Relaxed structures from a DFT study of these cases:
- Mg on Co's site in CoSi (P213)
- Mg on Si's site in CoSi (P213)

They can include metastable forms and reference structures, such as a clean host or a free molecule. Learned potentials proposed many of the starting structures, and made any amorphous part.

A periodic cell (Co107MgSi108), relaxed in r2SCAN:
216
Lattice="13.1487 0 0 0 13.1487 0 0 0 13.1487" pbc="T T T"
Co 5.057 0.643 0.622
Co 9.379 0.645 0.624
Co 5.03 5.031 0.639
Co 9.408 5.02 0.636
Co 0.622 5.057 0.643
Co 0.624 9.379 0.645
Co 5.027 9.4 0.636
Co 9.4 9.4 0.638
Mg 0.68 0.68 0.68
Si 5.907 2.892 0.682
Si 10.275 2.877 0.671
Si 1.588 3.053 0.687
Si 1.51 7.261 0.687
Si 5.896 7.261 0.685
Si 10.271 7.257 0.683
Si 1.525 11.491 0.688
Si 5.895 11.634 0.681
Si 10.249 11.636 0.674
Si 7.261 0.687 1.51
Si 11.491 0.688 1.525
Si 2.894 5.099 1.527
Si 7.266 5.072 1.507
Si 11.637 5.072 1.503
Si 2.89 9.432 1.51
Si 7.259 9.447 1.505
Si 11.633 9.448 1.508
Co 12.516 11.637 1.525
Si 3.053 0.687 1.588
Co 8.132 2.835 1.551
Co 12.571 2.764 1.561
Co 3.773 2.866 1.553
Co 3.75 7.22 1.554
Co 8.13 7.213 1.552
Co 12.506 7.214 1.556
Co 3.76 11.579 1.558
Co 8.118 11.592 1.551
Co 10.334 3.738 2.816
Co 5.943 3.751 2.836
Co 1.551 8.132 2.835
Co 5.937 8.126 2.832
Co 10.317 8.124 2.831
Co 5.936 12.512 2.83
Co 10.287 12.488 2.848
Co 1.561 12.571 2.764
Si 5.099 1.527 2.894
Si 9.432 1.51 2.89
Co 1.553 3.773 2.866
Si 0.682 5.907 2.892
Si 5.077 5.896 2.882
Si 9.452 5.887 2.875
Si 0.671 10.275 2.877
Si 5.075 10.268 2.879
Si 9.444 10.264 2.875
Si 0.687 1.588 3.053
Si 3.709 3.709 3.709
Si 8.084 3.702 3.699
Si 12.452 3.716 3.708
Co 7.218 5.936 3.746
Co 11.593 5.938 3.743
Si 3.699 8.084 3.702
Si 8.081 8.079 3.698
Si 12.459 8.084 3.699
Co 2.816 10.334 3.738
Co 7.211 10.314 3.746
Co 11.6 10.328 3.731
Si 3.708 12.452 3.716
Si 8.072 12.457 3.704
Si 12.466 12.481 3.677
Co 2.866 1.553 3.773
Co 7.22 1.554 3.75
Co 11.579 1.558 3.76
Co 2.836 5.943 3.751
Co 5.031 0.639 5.03
Co 9.4 0.636 5.027
Co 0.639 5.03 5.031
Co 5.027 5.027 5.027
Co 9.407 5.021 5.02
Co 0.636 9.408 5.02
Co 5.02 9.407 5.021
Co 9.406 9.404 5.02
Co 0.643 0.622 5.057
Si 1.527 2.894 5.099
Si 5.896 2.882 5.077
Si 10.268 2.879 5.075
Si 1.507 7.266 5.072
Si 5.892 7.262 5.07
Si 10.27 7.259 5.068
Si 1.503 11.637 5.072
Si 5.891 11.64 5.073
Si 10.268 11.637 5.071
Si 2.892 0.682 5.907
Si 7.261 0.685 5.896
Si 11.634 0.681 5.895
Co 3.751 2.836 5.943
Co 8.126 2.832 5.937
Co 12.512 2.83 5.936
Si 2.882 5.077 5.896
Si 7.262 5.07 5.892
Si 11.64 5.073 5.891
Co 3.746 7.218 5.936
Co 8.127 7.214 5.935
Co 12.508 7.216 5.933
Si 7.26 9.448 5.889
Si 2.875 9.452 5.887
Si 11.639 9.451 5.883
Co 3.743 11.593 5.938
Co 8.123 11.594 5.937
Co 12.507 11.594 5.927
Co 5.936 3.746 7.218
Co 10.314 3.746 7.211
Co 1.554 3.75 7.22
Co 1.552 8.13 7.213
Co 5.935 8.127 7.214
Co 10.316 8.126 7.21
Co 1.556 12.506 7.214
Co 5.933 12.508 7.216
Co 10.312 12.505 7.211
Si 0.687 1.51 7.261
Si 5.072 1.507 7.266
Si 9.447 1.505 7.259
Si 0.685 5.896 7.261
Si 5.07 5.892 7.262
Si 9.448 5.889 7.26
Si 0.683 10.271 7.257
Si 5.068 10.27 7.259
Si 9.446 10.267 7.257
Co 2.835 1.551 8.132
Co 7.213 1.552 8.13
Co 11.592 1.551 8.118
Si 3.702 3.699 8.084
Si 8.079 3.698 8.081
Si 12.457 3.704 8.072
Co 2.832 5.937 8.126
Co 7.214 5.935 8.127
Co 11.594 5.937 8.123
Si 3.698 8.081 8.079
Si 8.079 8.079 8.079
Si 12.46 8.08 8.075
Co 2.831 10.317 8.124
Co 7.21 10.316 8.126
Co 11.593 10.314 8.119
Si 3.699 12.459 8.084
Si 8.075 12.46 8.08
Si 12.457 12.455 8.068
Co 0.645 0.624 9.379
Co 5.02 0.636 9.408
Co 9.4 0.638 9.4
Si 1.51 2.89 9.432
Si 10.264 2.875 9.444
Co 0.636 5.027 9.4
Co 5.021 5.02 9.407
Co 9.404 5.02 9.406
Si 1.505 7.259 9.447
Si 5.889 7.26 9.448
Si 10.267 7.257 9.446
Co 0.638 9.4 9.4
Co 5.02 9.406 9.404
Co 9.402 9.402 9.402
Si 1.508 11.633 9.448
Si 10.262 11.635 9.44
Si 5.887 2.875 9.452
Si 5.883 11.639 9.451
Si 11.636 0.674 10.249
Si 2.877 0.671 10.275
Si 7.257 0.683 10.271
Co 3.738 2.816 10.334
Co 8.124 2.831 10.317
Co 12.488 2.848 10.287
Si 2.879 5.075 10.268
Si 7.259 5.068 10.27
Si 11.637 5.071 10.268
Co 3.746 7.211 10.314
Co 8.126 7.21 10.316
Co 12.505 7.211 10.312
Si 2.875 9.444 10.264
Si 7.257 9.446 10.267
Si 11.635 9.44 10.262
Co 3.731 11.6 10.328
Co 8.119 11.593 10.314
Co 12.51 11.578 10.298
Si 0.688 1.525 11.491
Si 5.072 1.503 11.637
Si 9.448 1.508 11.633
Co 5.938 3.743 11.593
Co 10.328 3.731 11.6
Co 1.558 3.76 11.579
Si 0.681 5.895 11.634
Si 5.073 5.891 11.64
Si 9.451 5.883 11.639
Co 1.551 8.118 11.592
Co 5.937 8.123 11.594
Co 10.314 8.119 11.593
Si 0.674 10.249 11.636
Si 5.071 10.268 11.637
Si 9.44 10.262 11.635
Co 1.525 12.516 11.637
Co 5.927 12.507 11.594
Co 10.298 12.51 11.578
Si 12.413 12.413 12.413
Co 11.637 1.525 12.516
Co 7.214 1.556 12.506
Si 3.716 3.708 12.452
Si 8.084 3.699 12.459
Si 12.481 3.677 12.466
Co 2.83 5.936 12.512
Co 7.216 5.933 12.508
Co 11.594 5.927 12.507
Si 3.704 8.072 12.457
Si 8.08 8.075 12.46
Si 12.455 8.068 12.457
Co 2.848 10.287 12.488
Co 7.211 10.312 12.505
Co 11.578 10.298 12.51
Si 3.677 12.466 12.481
Si 8.068 12.457 12.455
Co 2.764 1.561 12.571

A periodic cell (Co108MgSi107), relaxed in r2SCAN:
216
Lattice="13.1487 0 0 0 13.1487 0 0 0 13.1487" pbc="T T T"
Co 0.627 0.627 0.627
Co 5.023 0.626 0.622
Co 9.4 0.633 0.633
Co 0.622 5.023 0.626
Co 5.022 5.021 0.645
Co 9.408 5.024 0.635
Co 0.633 9.4 0.633
Co 5.022 9.401 0.64
Co 9.403 9.405 0.638
Si 1.498 2.87 0.673
Si 5.893 2.877 0.681
Si 10.273 2.877 0.679
Si 1.504 7.253 0.69
Si 5.886 7.253 0.694
Si 10.273 7.262 0.685
Si 1.5 11.636 0.679
Si 5.888 11.641 0.688
Si 10.268 11.641 0.684
Co 3.741 2.781 1.448
Si 2.87 0.673 1.498
Si 7.253 0.69 1.504
Si 11.636 0.679 1.5
Co 8.145 2.818 1.544
Co 12.491 2.816 1.531
Si 2.871 5.041 1.527
Si 7.275 5.081 1.499
Si 11.642 5.069 1.504
Si 2.877 9.45 1.505
Si 7.259 9.453 1.507
Si 11.641 9.451 1.505
Co 12.503 11.591 1.548
Co 3.744 7.208 1.56
Co 8.132 7.219 1.554
Co 12.505 7.215 1.553
Co 3.743 11.588 1.551
Co 8.125 11.596 1.556
Co 1.448 3.741 2.781
Co 10.321 3.749 2.829
Co 6.025 3.758 2.802
Co 1.544 8.145 2.818
Co 5.938 8.131 2.83
Co 10.319 8.133 2.83
Co 1.531 12.491 2.816
Co 5.93 12.521 2.829
Co 10.313 12.511 2.828
Si 0.673 1.498 2.87
Si 5.041 1.527 2.871
Si 9.45 1.505 2.877
Si 0.681 5.893 2.877
Si 5.068 5.876 2.903
Si 9.455 5.892 2.879
Si 0.679 10.273 2.877
Si 5.07 10.276 2.877
Si 9.448 10.275 2.878
Co 2.781 1.448 3.741
Co 7.208 1.56 3.744
Co 11.588 1.551 3.743
Mg 3.697 3.697 3.697
Si 8.101 3.695 3.701
Si 12.458 3.696 3.692
Co 11.593 5.943 3.747
Si 3.701 8.101 3.695
Si 8.083 8.087 3.698
Si 12.462 8.084 3.697
Co 2.829 10.321 3.749
Co 7.211 10.325 3.746
Co 11.59 10.32 3.746
Si 3.692 12.458 3.696
Si 8.073 12.471 3.697
Si 12.455 12.461 3.694
Co 7.229 5.95 3.753
Co 2.802 6.025 3.758
Co 0.626 0.622 5.023
Co 5.021 0.645 5.022
Co 9.401 0.64 5.022
Si 1.527 2.871 5.041
Co 0.645 5.022 5.021
Co 9.411 5.023 5.027
Co 0.635 9.408 5.024
Co 5.027 9.411 5.023
Co 9.405 9.408 5.022
Si 5.876 2.903 5.068
Si 10.276 2.877 5.07
Co 5.082 5.082 5.082
Si 1.499 7.275 5.081
Si 5.901 7.276 5.077
Si 10.275 7.264 5.07
Si 1.504 11.642 5.069
Si 10.269 11.646 5.069
Si 5.887 11.652 5.067
Si 2.877 0.681 5.893
Si 7.253 0.694 5.886
Si 11.641 0.688 5.888
Co 8.131 2.83 5.938
Co 12.521 2.829 5.93
Si 2.903 5.068 5.876
Si 7.276 5.077 5.901
Si 11.652 5.067 5.887
Co 3.753 7.229 5.95
Co 8.139 7.223 5.942
Co 12.51 7.215 5.94
Si 2.879 9.455 5.892
Si 7.263 9.458 5.892
Si 11.642 9.454 5.89
Co 3.747 11.593 5.943
Co 8.127 11.6 5.937
Co 12.507 11.594 5.938
Co 3.758 2.802 6.025
Co 1.56 3.744 7.208
Co 10.325 3.746 7.211
Co 5.95 3.753 7.229
Co 1.554 8.132 7.219
Co 5.942 8.139 7.223
Co 10.323 8.132 7.216
Co 1.553 12.505 7.215
Co 5.94 12.51 7.215
Co 10.319 12.513 7.213
Si 0.69 1.504 7.253
Si 5.081 1.499 7.275
Si 9.453 1.507 7.259
Si 0.694 5.886 7.253
Si 5.077 5.901 7.276
Si 9.458 5.892 7.263
Si 0.685 10.273 7.262
Si 5.07 10.275 7.264
Si 9.452 10.275 7.261
Co 2.818 1.544 8.145
Co 7.219 1.554 8.132
Co 11.596 1.556 8.125
Si 3.695 3.701 8.101
Si 8.087 3.698 8.083
Si 12.471 3.697 8.073
Co 2.83 5.938 8.131
Co 7.223 5.942 8.139
Co 11.6 5.937 8.127
Si 3.698 8.083 8.087
Si 8.084 8.084 8.084
Si 12.465 8.08 8.082
Co 2.83 10.319 8.133
Co 7.216 10.323 8.132
Co 11.595 10.32 8.129
Si 3.697 12.462 8.084
Si 8.082 12.465 8.08
Si 12.462 12.463 8.078
Co 0.633 0.633 9.4
Co 5.024 0.635 9.408
Co 9.405 0.638 9.403
Si 10.275 2.878 9.448
Co 0.64 5.022 9.401
Co 5.023 5.027 9.411
Co 9.408 5.022 9.405
Co 0.638 9.403 9.405
Co 5.022 9.405 9.408
Co 9.405 9.405 9.405
Si 1.505 2.877 9.45
Si 5.892 2.879 9.455
Si 1.507 7.259 9.453
Si 5.892 7.263 9.458
Si 10.275 7.261 9.452
Si 1.505 11.641 9.451
Si 5.89 11.642 9.454
Si 10.271 11.643 9.45
Si 2.877 0.679 10.273
Si 7.262 0.685 10.273
Si 11.641 0.684 10.268
Co 3.749 2.829 10.321
Co 8.133 2.83 10.319
Co 12.511 2.828 10.313
Si 2.877 5.07 10.276
Si 7.264 5.07 10.275
Si 11.646 5.069 10.269
Co 3.746 7.211 10.325
Co 8.132 7.216 10.323
Co 12.513 7.213 10.319
Si 2.878 9.448 10.275
Si 7.261 9.452 10.275
Si 11.643 9.45 10.271
Co 3.746 11.59 10.32
Co 8.129 11.595 10.32
Co 12.509 11.593 10.317
Si 0.679 1.5 11.636
Si 5.069 1.504 11.642
Si 9.451 1.505 11.641
Co 1.551 3.743 11.588
Co 5.943 3.747 11.593
Co 10.32 3.746 11.59
Si 0.688 5.888 11.641
Si 9.454 5.89 11.642
Co 1.556 8.125 11.596
Co 5.937 8.127 11.6
Co 10.32 8.129 11.595
Si 0.684 10.268 11.641
Si 5.069 10.269 11.646
Si 9.45 10.271 11.643
Co 1.548 12.503 11.591
Co 5.938 12.507 11.594
Co 10.317 12.509 11.593
Si 5.067 5.887 11.652
Co 2.816 1.531 12.491
Co 11.591 1.548 12.503
Co 7.215 1.553 12.505
Si 3.696 3.692 12.458
Si 8.084 3.697 12.462
Si 12.461 3.694 12.455
Co 2.829 5.93 12.521
Co 7.215 5.94 12.51
Co 11.594 5.938 12.507
Si 3.697 8.073 12.471
Si 8.08 8.082 12.465
Si 12.463 8.078 12.462
Co 2.828 10.313 12.511
Co 7.213 10.319 12.513
Co 11.593 10.317 12.509
Si 3.694 12.455 12.461
Si 8.078 12.462 12.463
Si 12.457 12.457 12.457
